Relaxed structures: P63/mmc Hf(10-10) on Pnma SrCaSn(101)

4 cells of Hf(10-10) on 1 of SrCaSn(101), with [0001] along [010]; the film is strained by +2.4% and +0.3% in the plane and −0.4% along its normal. The learned potential PET-MAD placed the film on the substrate, for up to three pairs of terminations. DFT then relaxed up to 6 Å on each side of the interface, with the rest of the substrate held and the rest of the film rigid, and the same atoms of each slab alone.

The interface (16 Ca, 40 Hf, 16 Sn and 16 Sr atoms), relaxed in r2SCAN+rVV10:
88
Lattice="5.1412 0 0 0 12.7726 0 0 0 50.4" pbc="T T F"
Sr 3.864 11.065 6.632
Sn 1.286 0.686 6.905
Sr 1.282 3.962 7.109
Ca 3.853 7.126 7.439
Sn 1.283 8.778 8.012
Ca 3.856 1.506 8.394
Ca 1.289 11.661 9.426
Sn 3.854 4.572 9.513
Ca 1.282 6.378 10.188
Sr 3.855 9.089 10.731
Sr 1.285 2.364 10.979
Sn 3.86 12.498 11.138
Sr 3.856 5.305 13.025
Sn 1.285 7.999 12.984
Sr 1.285 11.452 13.299
Ca 3.856 1.41 13.781
Sn 1.285 3.196 14.372
Ca 3.856 8.819 14.678
Ca 1.285 6.143 15.669
Sn 3.856 11.766 15.974
Ca 1.285 0.779 16.565
Sr 3.856 3.51 17.048
Sr 1.285 9.657 17.321
Sn 3.856 6.963 17.362
Sn 1.285 2.452 19.315
Sr 3.856 12.531 19.356
Sr 1.285 5.905 19.63
Ca 3.856 8.636 20.112
Sn 1.285 10.422 20.703
Ca 3.856 3.272 21.009
Ca 1.285 0.596 22
Sn 3.856 6.219 22.305
Ca 1.285 8.005 22.896
Sr 3.856 10.736 23.379
Sn 3.856 1.416 23.693
Sr 1.285 4.11 23.652
Sr 3.86 7.018 25.656
Sn 1.3 9.671 25.666
Sr 1.3 0.414 26.016
Ca 3.869 3.009 26.411
Sn 1.296 4.816 26.986
Ca 3.879 10.536 27.265
Ca 1.289 7.729 28.418
Sn 3.904 0.703 28.685
Sr 3.855 5.153 29.195
Ca 1.331 2.403 29.759
Sn 3.86 8.63 29.804
Sr 1.343 11.386 29.78
Hf 3.935 0.66 31.836
Hf 3.945 10.349 32.118
Hf 3.961 6.878 32.184
Hf 3.965 3.772 32.278
Hf 1.392 5.361 32.83
Hf 1.389 8.621 32.762
Hf 1.377 2.155 33.042
Hf 1.378 11.864 33.032
Hf 3.956 8.634 34.665
Hf 3.952 2.149 34.774
Hf 3.962 5.387 34.767
Hf 3.954 11.848 34.775
Hf 1.385 3.811 35.626
Hf 1.388 7.023 35.56
Hf 1.385 10.176 35.602
Hf 1.383 0.619 35.731
Hf 3.956 0.616 37.48
Hf 3.956 3.809 37.48
Hf 3.956 7.002 37.48
Hf 3.956 10.195 37.48
Hf 1.386 2.212 38.395
Hf 1.386 5.405 38.395
Hf 1.386 8.599 38.395
Hf 1.386 11.792 38.395
Hf 3.951 2.213 40.226
Hf 3.951 5.406 40.226
Hf 3.951 8.599 40.226
Hf 3.951 11.792 40.226
Hf 1.385 0.616 41.148
Hf 1.385 3.809 41.148
Hf 1.385 7.002 41.148
Hf 1.385 10.195 41.148
Hf 3.956 0.612 42.924
Hf 3.956 3.805 42.924
Hf 3.956 6.999 42.924
Hf 3.956 10.192 42.924
Hf 1.384 2.209 43.78
Hf 1.384 5.402 43.78
Hf 1.384 8.595 43.78
Hf 1.384 11.789 43.78

The slab of Pnma SrCaSn(101) alone (16 Ca, 16 Sn and 16 Sr atoms), relaxed in r2SCAN+rVV10:
48
Lattice="5.1412 0 0 0 12.7726 0 0 0 38.4" pbc="T T F"
Sr 3.864 11.065 7.495
Sn 1.286 0.686 7.768
Sr 1.282 3.962 7.972
Ca 3.853 7.126 8.302
Sn 1.283 8.778 8.875
Ca 3.856 1.506 9.257
Ca 1.289 11.661 10.289
Sn 3.854 4.572 10.377
Ca 1.282 6.378 11.051
Sr 3.855 9.089 11.594
Sr 1.285 2.364 11.842
Sn 3.86 12.498 12.001
Sn 1.285 7.999 13.848
Sr 3.856 5.305 13.889
Sr 1.285 11.452 14.162
Ca 3.856 1.41 14.645
Sn 1.285 3.196 15.236
Ca 3.856 8.819 15.541
Ca 1.285 6.143 16.532
Sn 3.856 11.766 16.838
Ca 1.285 0.779 17.428
Sr 3.856 3.51 17.911
Sn 3.856 6.963 18.225
Sr 1.285 9.657 18.184
Sn 1.285 2.452 20.179
Sr 3.856 12.531 20.22
Sr 1.285 5.905 20.493
Ca 3.856 8.636 20.976
Sn 1.285 10.422 21.567
Ca 3.856 3.272 21.872
Ca 1.285 0.596 22.863
Sn 3.856 6.219 23.169
Ca 1.285 8.005 23.759
Sr 3.856 10.736 24.242
Sr 1.285 4.11 24.515
Sn 3.856 1.416 24.556
Sn 1.285 9.709 26.411
Sr 3.855 7.058 26.567
Sr 1.284 0.322 26.795
Ca 3.855 3.027 27.37
Sn 1.284 4.825 28.051
Ca 3.855 10.526 28.14
Ca 1.284 7.902 29.133
Sn 3.854 0.618 29.566
Ca 1.284 2.252 30.076
Sr 3.854 5.449 30.382
Sn 3.855 8.699 30.633
Sr 1.286 11.076 30.931

The strained slab of P63/mmc Hf(10-10) alone (40 Hf atoms), relaxed in r2SCAN+rVV10:
40
Lattice="5.1412 0 0 0 12.7726 0 0 0 25.6" pbc="T T F"
Hf 3.965 0.612 6.957
Hf 3.967 3.803 6.961
Hf 3.965 6.995 6.957
Hf 3.963 10.189 6.961
Hf 1.401 2.207 7.816
Hf 1.403 5.401 7.816
Hf 1.403 8.595 7.816
Hf 1.403 11.787 7.814
Hf 3.971 2.207 9.592
Hf 3.971 5.402 9.594
Hf 3.973 8.593 9.591
Hf 3.972 11.79 9.59
Hf 1.4 0.612 10.512
Hf 1.401 3.805 10.514
Hf 1.403 7.001 10.514
Hf 1.403 10.193 10.513
Hf 3.976 0.61 12.343
Hf 3.976 3.803 12.343
Hf 3.976 6.996 12.343
Hf 3.976 10.19 12.343
Hf 1.406 2.207 13.258
Hf 1.406 5.4 13.258
Hf 1.406 8.593 13.258
Hf 1.406 11.786 13.258
Hf 3.971 2.207 15.089
Hf 3.971 5.4 15.089
Hf 3.971 8.593 15.089
Hf 3.971 11.786 15.089
Hf 1.405 0.61 16.011
Hf 1.405 3.803 16.011
Hf 1.405 6.997 16.011
Hf 1.405 10.19 16.011
Hf 3.976 0.607 17.787
Hf 3.976 3.8 17.787
Hf 3.976 6.993 17.787
Hf 3.976 10.186 17.787
Hf 1.404 2.204 18.643
Hf 1.404 5.397 18.643
Hf 1.404 8.59 18.643
Hf 1.404 11.783 18.643
